Relaxed structures: Cmce KO(111) on P63/mmc MoTe2(0001)

2 cells of KO(111) on 7 of MoTe2(0001), with [10-1] along [5-4-10]; the film is strained by +1.6% and −2.6% in the plane and +0.5% along its normal. The learned potential PET-MAD placed the film on the substrate, for up to three pairs of terminations. DFT then relaxed up to 6 Å on each side of the interface, with the rest of the substrate held and the rest of the film rigid, and the same atoms of each slab alone.

The interface (40 K, 28 Mo, 40 O and 56 Te atoms), relaxed in r2SCAN+rVV10:
164
Lattice="-1.7729 9.2123 0 -7.0916 -6.1415 0 0 0 60.48" pbc="T T F"
Te -7.097 -2.047 7.324
Te -3.551 -2.047 7.324
Te -5.324 1.024 7.324
Te -1.778 1.024 7.324
Te -7.097 4.094 7.324
Te -3.551 4.094 7.324
Te -1.778 7.165 7.324
Mo -7.099 -4.094 9.113
Mo -5.326 -1.023 9.113
Mo -1.78 -1.023 9.113
Mo -7.099 2.048 9.113
Mo -3.553 2.048 9.113
Mo -5.326 5.119 9.113
Mo -1.78 5.119 9.113
Te -7.098 -2.047 10.907
Te -3.552 -2.047 10.907
Te -5.325 1.023 10.907
Te -1.779 1.023 10.907
Te -7.098 4.094 10.907
Te -3.552 4.094 10.907
Te -1.779 7.165 10.907
Te -7.092 -4.094 14.385
Te -5.319 -1.024 14.385
Te -1.773 -1.024 14.385
Te -7.092 2.047 14.385
Te -3.546 2.047 14.385
Te -5.319 5.118 14.385
Te -1.773 5.118 14.385
Mo -7.092 -2.047 16.18
Mo -3.546 -2.047 16.18
Mo -5.319 1.024 16.18
Mo -1.773 1.024 16.18
Mo -7.092 4.094 16.18
Mo -3.546 4.094 16.18
Mo -1.773 7.165 16.18
Te -7.092 -4.094 17.976
Te -5.319 -1.024 17.976
Te -1.773 -1.024 17.976
Te -7.092 2.047 17.976
Te -3.546 2.047 17.976
Te -5.319 5.118 17.976
Te -1.773 5.118 17.976
Te -7.092 -2.047 21.505
Te -3.546 -2.047 21.505
Te -5.319 1.024 21.505
Te -1.773 1.024 21.505
Te -7.092 4.094 21.505
Te -3.546 4.094 21.505
Te -1.773 7.165 21.505
Mo -7.092 -4.094 23.3
Mo -5.319 -1.024 23.3
Mo -1.773 -1.024 23.3
Mo -7.092 2.047 23.3
Mo -3.546 2.047 23.3
Mo -5.319 5.118 23.3
Mo -1.773 5.118 23.3
Te -7.092 -2.047 25.095
Te -3.546 -2.047 25.095
Te -5.319 1.024 25.095
Te -1.773 1.024 25.095
Te -7.092 4.094 25.095
Te -3.546 4.094 25.095
Te -1.773 7.165 25.095
Te -7.091 -4.093 28.574
Te -5.317 -1.014 28.572
Te -1.767 -1.01 28.577
Te -7.093 2.056 28.577
Te -3.544 2.051 28.577
Te -5.32 5.128 28.575
Te -1.771 5.124 28.578
Mo -7.084 -2.053 30.369
Mo -3.541 -2.033 30.369
Mo -5.322 1.031 30.372
Mo -1.768 1.032 30.38
Mo -7.095 4.103 30.373
Mo -3.55 4.097 30.369
Mo -1.775 7.174 30.375
Te -5.317 -1.014 32.15
Te -5.314 5.14 32.15
Te -1.768 5.106 32.142
Te -7.085 -4.087 32.176
Te -1.775 -1.012 32.168
Te -7.095 2.053 32.163
Te -3.553 2.057 32.161
K -5.619 3.448 35.242
K -2.091 6.595 35.263
K -2.147 1.772 35.648
K -5.724 -1.301 35.729
O -3.226 4.314 35.941
O -6.786 1.226 35.961
O -5.408 -3.887 36.477
O -1.856 -0.794 36.497
O -6.831 -3.555 36.639
O -3.283 -0.471 36.618
O -7.325 0.446 37.111
K -8.327 3.046 37.146
O -3.772 3.512 37.073
K -4.789 6.115 37.115
K -4.895 1.242 37.833
K -1.361 4.3 37.833
K -5.791 -3.562 39.081
K -2.248 -0.488 39.08
K -7.706 0.844 39.742
K -4.161 3.918 39.732
O -6.936 -5.856 39.785
O -3.391 -2.787 39.781
O -7.381 -1.777 40.301
O -3.835 1.297 40.301
O -5.286 1.64 40.45
O -1.74 4.711 40.45
K -4.974 -1.009 40.992
K -1.428 2.061 40.992
O -5.711 5.729 40.996
O -2.165 8.8 40.996
K -6.869 3.423 41.687
K -3.323 6.494 41.687
K -7.783 -1.47 42.908
K -4.237 1.601 42.908
K -4.358 -3.187 43.606
O -5.395 -0.711 43.603
K -0.812 -0.116 43.606
O -1.849 2.359 43.603
O -5.822 3.38 44.147
O -2.276 6.451 44.147
O -7.273 3.767 44.311
O -3.727 6.838 44.311
O -5.925 -1.356 44.857
K -6.961 1.118 44.853
O -2.379 1.715 44.857
K -3.415 4.189 44.853
K -7.083 -3.662 45.548
K -3.538 -0.591 45.548
K -6.224 3.728 46.769
K -2.679 6.799 46.769
K -6.345 -1.06 47.468
O -7.382 1.416 47.464
K -2.799 2.011 47.468
O -3.836 4.486 47.464
O -6.037 -3.705 48.009
O -2.491 -0.634 48.009
O -7.487 -3.318 48.173
O -3.942 -0.247 48.173
K -3.613 -2.899 48.705
K -0.067 0.171 48.705
O -7.941 0.728 48.68
O -4.395 3.799 48.68
K -5.54 1.515 49.391
K -1.994 4.585 49.391
K -6.417 -3.295 50.616
K -2.871 -0.224 50.616
K -8.324 1.051 51.292
K -4.778 4.121 51.292
O -4.011 -2.524 51.353
O -0.465 0.547 51.353
O -4.481 1.523 51.829
O -0.935 4.594 51.829
O -5.938 1.864 51.983
O -2.392 4.934 51.983
O -4.539 -3.248 52.568
K -5.614 -0.72 52.632
O -0.993 -0.177 52.568
K -2.068 2.351 52.632
K -7.465 3.696 53.155
K -3.919 6.766 53.155

The strained slab of Cmce KO(111) alone (40 K and 40 O atoms), relaxed in r2SCAN+rVV10:
80
Lattice="-1.7729 9.2123 0 -7.0916 -6.1415 0 0 0 32" pbc="T T F"
K -5.645 3.49 7.07
K -2.099 6.562 7.071
K -5.701 -1.308 7.61
K -2.155 1.762 7.61
O -6.793 1.226 7.67
O -3.247 4.296 7.67
O -5.388 -3.894 8.232
O -1.843 -0.823 8.232
O -6.844 -3.553 8.388
O -3.298 -0.482 8.388
O -7.332 0.465 8.854
K -8.323 3.055 8.935
O -3.787 3.536 8.854
K -4.778 6.125 8.934
K -4.915 1.249 9.614
K -1.369 4.319 9.614
K -5.79 -3.55 10.829
K -2.244 -0.479 10.829
O -6.938 -5.838 11.55
O -3.392 -2.767 11.549
K -7.711 0.865 11.519
K -4.165 3.935 11.519
O -7.382 -1.755 12.061
O -3.837 1.316 12.061
O -5.288 1.662 12.218
O -1.742 4.733 12.218
K -4.976 -0.987 12.76
K -1.43 2.083 12.76
O -5.713 5.751 12.764
O -2.167 8.822 12.764
K -6.871 3.445 13.454
K -3.325 6.516 13.454
K -7.785 -1.448 14.676
K -4.239 1.623 14.676
K -4.36 -3.165 15.374
O -5.397 -0.69 15.37
K -0.814 -0.094 15.374
O -1.851 2.381 15.37
O -5.824 3.402 15.915
O -2.279 6.473 15.915
O -7.276 3.789 16.079
O -3.73 6.86 16.079
O -5.927 -1.334 16.625
K -6.963 1.14 16.621
O -2.382 1.737 16.625
K -3.417 4.21 16.621
K -7.086 -3.64 17.316
K -3.54 -0.569 17.316
K -6.227 3.75 18.537
K -2.681 6.82 18.537
K -6.347 -1.038 19.235
O -7.385 1.437 19.232
K -2.801 2.033 19.235
O -3.839 4.508 19.232
O -6.039 -3.683 19.777
O -2.493 -0.612 19.777
O -7.49 -3.296 19.94
O -3.944 -0.225 19.94
O -7.943 0.75 20.447
O -4.397 3.821 20.447
K -3.615 -2.877 20.473
K -0.07 0.193 20.473
K -5.542 1.537 21.159
K -1.997 4.607 21.159
K -6.419 -3.273 22.384
K -2.873 -0.202 22.384
O -4.013 -2.502 23.121
O -0.468 0.569 23.121
K -8.326 1.072 23.06
K -4.781 4.143 23.06
O -4.483 1.545 23.597
O -0.937 4.616 23.597
O -5.941 1.885 23.75
O -2.395 4.956 23.75
O -4.541 -3.226 24.335
O -0.996 -0.155 24.335
K -5.616 -0.698 24.4
K -2.07 2.373 24.4
K -7.467 3.718 24.923
K -3.921 6.788 24.923
